Relaxed structures from a DFT study of randomly placed interstitial C atoms in NiAl (Pm-3m); 6.1 per 100 lattice sites, begun on the site that a learned potential chose

They can include metastable forms, forms that only their symmetry keeps from distorting, and reference structures, such as a clean host or a free molecule. Many lattices were held, and may come from another functional. Learned potentials proposed many of the starting structures, and made any amorphous part.

A periodic cell (106 Al, 13 C and 106 Ni atoms), relaxed in PBEsol with the lattice free:
225
Lattice="0.0069 -11.6426 5.9832 2.8444 -5.7666 -11.8525 14.2857 2.8935 2.9742" pbc="T T T"
Al 4.228 -7.169 -10.446
Ni 5.668 -8.65 -9.217
Ni 2.812 -8.972 -8.961
Ni 8.57 -5.716 -8.98
Ni 2.754 -5.382 -8.981
C 2.843 -7.181 -8.886
Ni 11.384 -5.777 -8.9
Ni 5.731 -5.624 -8.89
Al 7.092 -7.208 -7.507
Al 9.948 -7.221 -7.492
Al 9.898 -4.292 -7.451
Al 15.738 -4.322 -7.478
Al 4.261 -4.179 -7.469
Al 7.197 -4.206 -7.523
C 5.606 -8.605 -7.361
C 8.538 -8.639 -7.4
Al 12.846 -7.22 -7.401
Al 4.235 -7.121 -7.388
Al 12.823 -4.359 -7.365
Al 4.246 -13.038 -7.327
Al 4.254 -10.123 -7.297
Al 7.119 -10.047 -7.263
Ni 5.772 -5.573 -6.257
Ni 5.697 -14.544 -5.961
Ni 8.499 -5.762 -5.957
Ni 11.037 -5.774 -5.955
Ni 2.848 -14.582 -5.941
Ni 5.702 -11.61 -5.906
Ni 8.592 -11.596 -5.854
Ni 14.291 -8.651 -5.892
Ni 11.387 -8.617 -5.889
C 12.842 -5.779 -5.879
Ni 14.643 -5.836 -5.892
Ni 8.52 -2.908 -5.864
Ni 11.328 -2.896 -5.867
Ni 14.316 -2.861 -5.884
Ni 5.763 -2.795 -5.94
Ni 2.857 -11.584 -5.822
Ni 16.999 -8.435 -5.823
Ni 2.879 -5.729 -5.785
Ni 2.996 -2.945 -5.805
Ni 2.893 -8.58 -5.7
Ni 8.679 -8.684 -5.561
Ni 5.613 -8.806 -5.524
Al 4.317 -15.906 -4.452
Al 4.291 -13.117 -4.498
Al 7.123 -13.109 -4.521
Al 10.077 -13.098 -4.482
Al 12.892 -10.078 -4.488
Al 7.155 -15.924 -4.436
Al 12.857 -13.145 -4.392
C 11.533 -11.607 -4.409
Al 7.144 -10.197 -4.376
Al 10.087 -10.164 -4.357
Al 15.704 -10.176 -4.429
Al 12.837 -7.194 -4.395
C 5.792 -5.778 -4.431
Al 1.453 -4.346 -4.368
Al 4.366 -4.314 -4.368
Al 7.174 -4.293 -4.386
Al 9.923 -4.339 -4.351
Al 12.864 -4.338 -4.394
Al 9.998 -1.471 -4.361
Al 12.819 -1.472 -4.427
Al 4.217 -10.234 -4.323
Al 7.149 -7.271 -4.289
Al 4.32 -7.172 -4.322
Al 9.965 -7.145 -4.301
Al 15.78 -4.285 -4.308
Al 15.741 -1.385 -4.319
Al 15.745 -7.202 -4.231
Ni 2.78 -11.811 -3.163
Ni 8.539 -11.711 -3.225
Ni 2.834 -14.501 -3.024
Ni 8.606 -14.463 -3.012
Ni 5.761 -14.421 -2.98
Ni 5.726 -11.695 -2.994
Ni 11.414 -8.589 -2.96
Ni 14.242 -8.649 -2.981
Ni 11.415 -2.933 -2.953
Ni 11.402 -14.583 -2.859
Ni 14.221 -11.606 -2.913
Ni 5.728 -8.865 -2.922
Ni 8.612 -8.691 -2.931
Ni 2.885 -8.592 -2.946
Ni 14.287 -5.77 -2.864
Ni 2.876 -5.721 -2.921
Ni 8.549 -2.949 -2.869
Ni 14.275 -2.912 -2.939
Ni 14.215 -14.597 -2.816
Ni 8.582 -5.768 -2.789
Ni 11.415 -5.767 -2.849
Ni 2.957 -2.962 -2.848
Ni 5.793 -2.912 -2.766
Ni 11.491 -11.678 -2.592
Ni 5.869 -5.725 -2.591
Ni 14.228 0.016 -2.607
Al 1.372 -7.161 -1.67
Al 15.69 -10.176 -1.623
Al 1.406 -10.143 -1.568
Al 1.374 -4.309 -1.551
Al 15.654 -13.031 -1.543
Al 4.309 -10.203 -1.462
Al 12.808 -10.055 -1.488
Al 4.407 -7.256 -1.527
Al 12.82 -4.346 -1.456
Al 1.413 -1.473 -1.47
Al 9.972 -1.452 -1.489
Al 12.836 -13.185 -1.361
Al 4.299 -13.068 -1.445
Al 7.121 -13.064 -1.421
Al 9.971 -13.129 -1.359
C 8.572 -11.621 -1.413
Al 7.132 -10.18 -1.405
Al 9.997 -10.122 -1.389
Al 7.215 -7.349 -1.37
Al 10.007 -7.266 -1.401
Al 12.835 -7.235 -1.448
Al 15.707 -7.221 -1.439
Al 10.013 -4.354 -1.39
Al 4.34 -4.299 -1.401
Al 15.7 -4.289 -1.433
Al 12.756 -1.478 -1.442
Al 4.332 -1.441 -1.407
Al 7.166 -1.425 -1.425
C 2.825 -11.564 -1.311
Al 7.232 -4.315 -1.295
Ni 2.863 -8.537 -0.393
Ni 14.254 -11.541 -0.267
Ni 2.85 -5.792 -0.345
Ni 14.264 -8.709 -0.111
Ni 14.193 -2.868 -0.062
Ni 11.427 -11.634 0.019
Ni 5.73 -8.785 0.031
Ni 5.776 -5.894 0.004
Ni 14.242 -5.803 -0.033
Ni 11.367 -2.871 0.009
Ni 2.823 -2.849 0.01
Ni 2.852 0.004 0.01
Ni 5.765 0.05 0.024
Ni 8.595 0.014 -0.033
Ni 11.329 -0.006 0.026
Ni 14.196 -0.003 0.011
Ni 8.62 -8.698 0.132
Ni 11.419 -8.725 0.097
Ni 8.63 -5.858 0.098
Ni 11.421 -5.858 0.073
Ni 5.739 -2.892 0.061
Ni 8.623 -2.879 0.074
Ni 5.707 -11.623 0.162
Ni 8.515 -11.653 0.408
Ni 2.954 -11.986 0.458
Al 1.397 -4.399 1.345
C 2.767 -8.848 1.444
Al 1.411 -7.333 1.413
Al 4.256 -4.43 1.392
Al 12.752 -4.283 1.376
Al 4.27 -1.373 1.417
Al 7.183 -1.409 1.434
Al 12.795 -1.44 1.443
Al 12.805 -10.178 1.473
Al 4.233 -7.346 1.512
Al 7.128 -7.286 1.543
Al 12.896 -7.32 1.53
C 2.783 -5.869 1.508
Al 7.187 -4.426 1.475
Al 10.002 -4.367 1.526
Al 9.992 -1.426 1.498
Al 12.79 1.444 1.478
Al 9.968 1.454 1.47
C 14.272 -11.605 1.553
Al 1.444 -10.352 1.589
Al 4.272 -10.21 1.585
Al 10.019 -10.18 1.585
Al 15.775 -10.216 1.565
Al 7.109 -10.12 1.601
Al 10.032 -7.267 1.58
Al 4.437 -13.206 1.724
Al 7.124 -13.136 1.667
Al 1.456 -13.206 1.756
Ni 5.723 -2.937 2.606
Ni 14.197 -5.484 2.729
Ni 14.23 -2.934 2.805
Ni 14.247 -0.035 2.836
Ni 8.628 -2.854 2.939
Ni 11.409 0.011 2.924
Ni 8.543 -11.633 3.009
Ni 11.401 -11.641 3.035
Ni 11.434 -8.787 3.018
Ni 5.723 -8.739 3.05
Ni 8.582 -8.715 3.006
C 14.416 -7.29 3.006
Ni 5.688 -5.857 2.966
Ni 8.566 -5.793 3.018
Ni 11.466 -5.774 3
Ni 11.423 -2.89 2.968
Ni 2.935 -11.764 3.058
Ni 5.737 -11.589 3.064
Ni 14.205 -9.117 3.165
Ni 2.913 -8.797 3.319
Ni 3.013 -5.804 3.323
Al 12.867 -1.505 4.3
Al 7.129 -7.292 4.422
Al 10.037 -7.285 4.396
Al 12.888 -7.31 4.44
Al 7.129 -4.321 4.38
Al 10.039 -4.291 4.442
Al 1.475 -10.323 4.548
Al 7.172 -10.188 4.486
Al 9.984 -10.198 4.467
Al 12.876 -4.332 4.463
Al 4.341 -10.242 4.553
Al 12.731 -10.222 4.637
Al 4.362 -7.297 4.56
Ni 8.56 -5.787 5.618
Ni 8.606 -8.774 5.892
Ni 11.363 -8.688 5.913
Ni 11.453 -5.886 5.889
C 14.362 -4.477 5.91
Ni 5.803 -8.757 5.952
Ni 14.23 -8.775 6.067
Ni 14.23 -6.256 6.186
Al 7.192 -10.181 7.433
Al 12.722 -7.386 7.529
Ni 14.249 -8.743 8.902

A periodic cell (106 Al, 13 C and 106 Ni atoms), relaxed in PBEsol with the lattice free:
225
Lattice="-2.9534 5.7513 -11.5587 2.9152 -11.608 -5.8225 -14.7159 -2.9197 -0.0347" pbc="T T T"
Ni -11.932 -8.102 -17.307
Al -7.304 -7.343 -16.001
Al -4.54 -7.258 -15.97
Al -10.16 -7.311 -15.939
C -0.048 -6.044 -15.897
Al -7.351 -4.363 -15.932
Al -4.475 -4.369 -15.901
Al -1.586 -4.488 -15.848
Al -13.479 -7.386 -15.637
Ni -11.672 -8.694 -14.586
Ni -11.876 -3.063 -14.555
Ni -8.776 -8.772 -14.542
Ni -5.93 -5.877 -14.495
Ni -14.707 -3.14 -14.504
Ni -5.927 -2.872 -14.531
Ni -8.816 -2.595 -14.518
Ni -8.734 -6.201 -14.437
Ni -11.78 -5.932 -14.419
Ni -3.095 -5.846 -14.421
C -8.805 -4.401 -14.413
Ni -2.959 -2.961 -14.39
Ni -2.603 -0.191 -14.375
Ni -14.823 -5.877 -14.301
Ni -0.166 -5.743 -14.048
Al -10.251 -10.163 -13.065
Al -10.375 -4.382 -13.054
Al -4.555 -4.415 -13.087
Al -7.321 -4.333 -13.062
Al -16.041 -1.671 -13.057
Al -13.161 -1.55 -13.115
Al -10.359 -1.456 -13.062
Al -7.525 1.399 -13.102
Al -13.077 -10.1 -12.987
Al -10.335 -7.411 -13.048
Al -7.303 -7.438 -13.037
Al -4.565 -7.277 -12.981
Al -1.605 -7.333 -12.974
Al -13.2 -4.449 -13.027
Al -7.43 -1.434 -12.968
Al -4.567 -1.387 -13.038
Al -4.489 1.419 -13.04
Al -13.188 -7.345 -12.943
Al -1.627 -4.338 -12.836
Al -1.447 -1.556 -12.792
C -14.746 1.766 -12.133
Ni -8.819 -5.936 -11.942
Ni -3.4 -2.887 -11.698
Ni -14.694 -0.154 -11.73
Ni -2.634 2.624 -11.656
Ni -6.279 2.828 -11.719
Ni -8.815 -8.801 -11.569
Ni -3.112 -8.747 -11.577
Ni -0.019 -8.725 -11.622
Ni 0.001 -5.999 -11.578
Ni -11.775 -5.908 -11.586
Ni -3.084 -5.931 -11.58
Ni -5.989 -5.84 -11.618
Ni -14.492 -2.873 -11.592
Ni -11.687 -2.944 -11.599
Ni -8.884 -2.851 -11.58
Ni -6.012 -2.939 -11.628
Ni -11.668 -0.023 -11.577
Ni -8.882 -0.031 -11.562
Ni -11.558 2.834 -11.629
Ni -8.837 2.839 -11.639
C -4.441 2.921 -11.598
Ni -11.626 -8.819 -11.52
Ni -5.976 -8.758 -11.521
Ni -14.482 -5.861 -11.496
Ni -6.047 0.034 -11.54
Ni -3.023 -0.009 -11.49
C -1.639 -2.927 -11.085
Al -15.998 1.517 -10.387
Al -13.215 1.512 -10.305
Al -13.231 -10.233 -10.187
Al -4.495 -10.179 -10.158
Al -1.555 -7.365 -10.19
Al -1.367 -4.687 -10.163
Al -7.454 -4.373 -10.155
Al -4.561 -4.407 -10.171
Al -4.657 -1.499 -10.179
Al -13.126 -1.388 -10.193
Al -10.215 -10.243 -10.112
Al -7.389 -10.207 -10.13
Al -13.14 -7.425 -10.139
Al -10.268 -7.355 -10.107
Al -7.395 -7.304 -10.099
Al -4.526 -7.275 -10.144
C -8.855 -5.851 -10.135
Al -13.067 -4.443 -10.124
Al -10.302 -4.396 -10.133
Al -10.308 -1.457 -10.121
Al -7.464 -1.474 -10.127
Al -16.048 -1.446 -10.068
Al -1.2 -1.215 -10.101
Al -10.26 1.418 -10.143
Al -7.448 1.41 -10.111
Al -4.518 1.47 -10.126
Al -4.544 4.292 -10.093
Ni -2.635 -2.92 -9.313
Ni -11.807 -11.631 -8.811
Ni -5.906 -11.645 -8.777
Ni -14.59 -6.016 -8.773
Ni -3.015 -5.883 -8.801
Ni -14.301 -2.895 -8.783
Ni -3.297 -0.146 -8.796
Ni -11.801 0.11 -8.756
Ni -14.646 0.199 -8.768
Ni -8.761 -11.642 -8.653
Ni -11.676 -8.865 -8.681
Ni -5.922 -8.689 -8.715
Ni -3.018 -8.721 -8.717
Ni -0.101 -8.698 -8.748
Ni 0.016 -5.93 -8.748
Ni -5.908 -5.762 -8.67
Ni -6.149 -2.976 -8.701
Ni -11.731 -2.924 -8.658
Ni -8.918 -2.883 -8.661
Ni -5.951 -0.093 -8.693
Ni -8.83 -0.015 -8.691
Ni -8.814 2.839 -8.675
Ni -2.516 3.209 -8.663
Ni -8.825 -8.829 -8.609
Ni -11.746 -5.971 -8.648
Ni -6.237 2.93 -8.589
C -4.355 2.864 -8.65
C -1.464 0.056 -8.532
Ni -8.902 -5.92 -8.328
C -2.966 -2.824 -7.482
Al -10.574 -13.106 -7.424
Al -1.532 -4.399 -7.355
Al -4.436 -4.305 -7.354
Al -7.244 -10.139 -7.304
Al -4.438 -10.136 -7.294
Al -1.55 -10.129 -7.28
Al 1.252 -10.126 -7.341
Al -13.174 -7.455 -7.314
Al -4.447 -7.254 -7.308
Al -1.528 -7.275 -7.301
Al 1.435 -7.314 -7.282
Al -13.184 -4.481 -7.287
Al -4.558 -1.508 -7.258
Al -1.448 -1.504 -7.272
Al -10.292 -1.389 -7.299
Al -13.184 -1.333 -7.317
Al -10.274 -10.339 -7.193
Al -10.31 -7.441 -7.175
Al -7.346 -7.308 -7.205
Al -10.346 -4.394 -7.213
Al -7.435 -4.359 -7.205
Al -7.439 -1.464 -7.234
Al -10.292 1.403 -7.232
Al -7.461 1.382 -7.19
Al -4.51 1.429 -7.238
Al -1.417 1.58 -7.229
Ni -11.72 -2.82 -6.061
Ni -12.034 -11.711 -5.859
Ni -5.871 -8.686 -5.853
Ni -0.054 -5.856 -5.918
Ni -5.892 -5.775 -5.905
Ni -3 -5.82 -5.948
C -14.729 -4.391 -5.903
Ni -5.806 -11.561 -5.827
Ni -0.174 -11.578 -5.821
Ni -8.403 -11.472 -5.773
Ni -3.02 -11.532 -5.821
Ni -11.722 -8.889 -5.815
Ni -8.788 -8.829 -5.784
Ni -2.966 -8.675 -5.813
Ni -0.022 -8.686 -5.787
Ni -11.746 -5.99 -5.836
Ni -8.912 -5.83 -5.796
Ni 0.107 -3.317 -5.809
Ni -8.865 -2.897 -5.791
Ni -5.989 -2.904 -5.829
Ni -8.896 -0.057 -5.751
Ni -14.605 -0.019 -5.77
Ni -11.715 -0.015 -5.789
Ni -5.957 0.012 -5.823
Ni -3.069 0.101 -5.81
C -10.155 -12.064 -5.747
Ni -14.679 -2.559 -5.737
Ni -3.083 -2.908 -5.625
Al -4.44 -7.204 -4.502
Al -10.306 -10.358 -4.38
Al -13.152 -7.457 -4.417
Al -10.3 -7.378 -4.39
Al 1.475 -7.366 -4.353
Al -7.405 -7.236 -4.433
Al -1.483 -7.242 -4.407
Al -13.274 -4.448 -4.432
Al -10.343 -4.387 -4.362
Al -7.408 -4.365 -4.401
Al -4.552 -4.357 -4.435
Al -1.548 -4.384 -4.43
Al -7.386 -1.456 -4.374
Al -1.506 -1.461 -4.402
Al -4.522 -1.396 -4.385
Al -4.484 1.472 -4.376
Al -1.561 1.49 -4.353
Al -7.271 -10.099 -4.294
Al -10.324 -1.527 -4.297
Al -13.169 -1.438 -4.298
C -11.859 -2.999 -4.217
Ni -3.09 -2.887 -3.052
Ni -11.79 -5.977 -3.02
Ni -8.85 -5.836 -3.041
Ni -5.912 -5.824 -2.993
C -1.458 -5.752 -2.963
Ni 0.1 -3.058 -3.001
Ni -5.95 -2.905 -2.984
Ni -3.026 0.021 -2.972
Ni -3.296 -5.794 -2.944
Ni -14.941 -2.914 -2.918
Ni -8.753 -2.902 -2.89
Ni -5.922 0.065 -2.941
Ni -11.666 -2.94 -2.354
Al -13.467 -4.442 -1.653
Al -1.644 -1.532 -1.614
Al -10.056 -4.472 -1.502
Al -7.318 -4.379 -1.533
Al -7.305 -1.413 -1.497
Al -4.526 -1.381 -1.543
Al -10.075 -1.407 -1.411
Ni -0.317 -0.031 -0.334

A periodic cell (106 Al, 13 C and 106 Ni atoms), relaxed in PBEsol with the lattice free:
225
Lattice="0.015 -5.7856 11.6833 -8.7438 8.6869 5.8346 -11.6582 -8.6755 -2.9344" pbc="T T T"
Al -10.306 -7.306 -1.593
Al -13.138 -7.236 -1.496
Ni -8.85 -5.913 -0.422
Ni -14.643 -5.781 -0.067
Ni -11.639 -5.834 -0.051
Ni -11.62 -8.642 -0.038
Ni -5.826 -2.925 -0.048
Al -16.01 -4.21 1.283
Al -10.128 -7.268 1.411
Al -13.16 -7.164 1.386
C -8.662 -5.862 1.399
Al -13.049 -4.41 1.425
Al -10.135 -4.407 1.422
C -8.724 -2.923 1.425
Al -12.913 -1.565 1.398
Al -10.14 -1.482 1.45
Al -7.287 -1.471 1.422
Al -4.436 -1.447 1.402
Al -1.499 -1.402 1.435
Al -4.407 1.424 1.435
Al -7.27 -4.366 1.5
Al -4.331 -4.266 1.521
Ni -17.574 -2.837 2.546
Ni -17.859 0.018 2.642
Ni -14.147 -0.054 2.705
Ni -14.699 -5.687 2.805
Ni -14.442 -2.926 2.833
C -16.011 0.011 2.834
Ni -5.938 -0.009 2.848
Ni -2.984 0.026 2.798
Ni -8.722 2.944 2.822
Ni -5.909 2.93 2.825
C -13.146 -8.555 2.904
Ni -11.564 -5.832 2.894
Ni -5.738 -5.781 2.949
Ni -11.608 -2.99 2.948
Ni -5.803 -2.903 2.943
Ni -2.942 -2.767 2.886
Ni -11.56 -0.009 2.906
Ni -8.738 0.028 2.916
Ni -11.708 -11.439 2.95
Ni -8.705 -8.754 2.997
Ni -11.337 -8.599 3.015
Ni -8.631 -5.858 3.241
Ni -8.656 -2.903 3.256
Al -4.435 -1.383 4.23
Al -7.372 4.484 4.184
Al -13.129 -4.366 4.269
Al -16.08 -4.132 4.298
Al -19.06 -1.368 4.335
Al -15.913 -1.375 4.324
Al -13.109 -1.421 4.342
Al -10.19 -1.415 4.34
Al -1.501 -1.292 4.345
Al -16.018 1.349 4.32
Al -4.464 1.511 4.269
Al -10.259 4.371 4.344
Al -10.15 -10.175 4.449
Al -13.199 -7.186 4.413
Al -10.144 -4.384 4.406
Al -4.367 -4.316 4.359
C -17.503 -2.636 4.384
Al -7.241 -1.442 4.41
Al -13.002 1.395 4.396
Al -10.185 1.487 4.392
Al -7.322 1.495 4.368
C -14.528 2.725 4.354
Al -13.119 4.285 4.363
Al -13.168 -9.975 4.473
Al -10.014 -7.33 4.482
Al -7.189 -7.31 4.472
Al -7.173 -4.35 4.501
Ni -11.648 -2.831 5.492
Ni -14.946 -5.619 5.74
Ni -5.851 3.342 5.703
Ni -11.798 -11.494 5.778
Ni -11.298 -5.946 5.836
Ni -5.791 -5.812 5.849
C -13.106 -5.711 5.799
Ni -8.689 -2.873 5.849
Ni -14.568 -2.845 5.818
C -5.864 1.538 5.834
Ni -11.722 5.77 5.808
Ni -8.867 5.85 5.803
Ni -8.644 -8.808 5.904
Ni -11.605 -8.689 5.892
Ni -8.702 -5.768 5.86
C -2.969 -4.263 5.854
Ni -5.755 -2.823 5.877
Ni -3.054 -2.448 5.876
Ni -8.82 -0.318 5.93
Ni -5.761 -0.268 5.888
Ni -17.4 -0.066 5.9
Ni -11.669 0.006 5.889
Ni -3.299 0.058 5.944
C -8.739 1.512 5.858
Ni -11.648 2.955 5.882
Ni -8.723 3.343 5.888
Ni -14.696 -8.63 5.96
Ni -14.566 -0.065 5.967
Ni -17.473 -2.932 6.206
Ni -14.413 2.882 6.175
Al -10.192 -10.176 7.256
Al -13.124 -10.089 7.288
Al -10.071 -7.317 7.335
Al -7.227 -7.26 7.293
Al -4.387 -7.278 7.312
Al -13.053 -7.192 7.269
Al -13.116 -4.362 7.312
Al -10.099 -4.357 7.322
Al -7.223 -4.344 7.299
Al -4.389 -4.321 7.347
Al -1.581 -4.212 7.331
C -11.646 -3.003 7.287
Al -13.083 -1.476 7.338
Al -18.923 -1.412 7.344
Al -10.19 1.483 7.308
Al -7.318 1.553 7.341
Al -10.253 4.486 7.339
Al -15.993 -7.116 7.362
Al -15.974 -1.485 7.409
Al -10.211 -1.528 7.379
Al -7.254 -1.508 7.392
Al -15.978 1.372 7.379
Al -13.035 1.39 7.376
Al -4.547 1.559 7.393
Al -7.314 4.558 7.413
Al -15.98 -4.316 7.462
Al -4.469 -1.41 7.542
Ni -8.85 -11.658 8.673
Ni -11.709 -11.572 8.692
Ni -8.644 -8.759 8.714
Ni -11.629 -8.697 8.681
Ni -5.753 -8.729 8.715
Ni -14.4 -8.617 8.721
Ni -8.705 -5.801 8.72
Ni -5.753 -5.803 8.723
Ni -11.579 0.005 8.748
Ni -11.608 2.938 8.699
Ni -11.57 -5.836 8.789
Ni -2.978 -5.776 8.826
Ni -17.531 -5.735 8.823
Ni -14.38 -5.731 8.84
Ni -17.496 -2.958 8.811
Ni -8.633 -2.92 8.817
Ni -5.809 -2.937 8.836
Ni -14.556 -0.074 8.804
Ni -8.704 -0.038 8.785
Ni -8.793 3.091 8.798
Ni -14.508 -2.935 8.87
Ni -3.006 -2.831 8.898
Ni -5.924 0.114 8.893
Ni -5.889 3.018 8.922
Ni -8.863 5.942 8.879
Ni -11.574 -2.885 9.1
Al -7.193 -10.275 10.056
Al -10.225 -10.168 10.064
Al -10.119 -7.291 10.137
Al -7.201 -7.248 10.118
Al -10.186 1.455 10.125
Al -13.063 -10.147 10.187
Al -12.922 -7.273 10.209
Al -4.398 -7.254 10.224
Al -15.603 -7.184 10.237
Al -10.105 -4.4 10.239
Al -7.294 -4.431 10.164
Al -19.096 -4.279 10.2
Al -1.542 -4.313 10.235
Al -10.122 -1.415 10.249
Al -13.131 1.395 10.165
Al -7.458 1.602 10.187
Al -10.278 4.481 10.214
C -17.501 -7.09 10.25
Al -15.938 -4.369 10.265
Al -12.991 -4.386 10.271
Al -4.356 -4.383 10.251
Al -15.992 -1.519 10.257
Al -13.091 -1.433 10.254
Al -7.289 -1.42 10.274
Al -4.384 -1.382 10.331
Al -7.416 4.4 10.356
Ni -8.608 -8.784 11.278
Ni -11.577 -8.795 11.628
Ni -11.483 -5.9 11.646
Ni -8.715 -5.817 11.631
Ni -17.584 -5.704 11.568
Ni -5.907 -3.197 11.648
Ni -11.552 -2.87 11.636
Ni -11.649 0.043 11.597
Ni -6.005 0.454 11.632
Ni -11.687 2.613 11.598
Ni -14.415 -8.691 11.651
Ni -14.301 -5.807 11.69
Ni -5.886 -5.793 11.667
Ni -2.924 -5.801 11.695
Ni -17.48 -2.982 11.667
Ni -14.458 -2.946 11.683
Ni -8.736 -2.907 11.654
Ni -2.863 -2.871 11.714
Ni -14.528 -0.054 11.693
Ni -8.859 0.052 11.66
Ni -8.98 2.97 11.667
C -5.823 -1.374 11.769
Al -15.989 -4.375 13.035
Al -12.868 -4.352 13.04
Al -19.114 -4.295 12.989
Al -15.879 -7.198 13.066
Al -10.115 -4.355 13.115
Al -7.347 -4.383 13.138
Al -15.999 -1.527 13.088
Al -12.99 -1.415 13.055
Al -10.213 -1.446 13.082
Al -7.358 -1.36 13.108
Al -4.307 -1.382 13.132
Al -7.747 1.561 13.132
Al -10.365 1.426 13.17
Ni -14.378 -2.889 14.215
Ni -8.929 -0.015 14.516
Ni -9.013 3.002 14.531
Ni -11.536 -2.894 14.562
Ni -11.711 -0.041 14.636
Ni -5.823 0.273 14.627
Al -7.518 1.486 15.911
Al -10.299 1.455 16.034
Ni -8.808 2.867 17.435
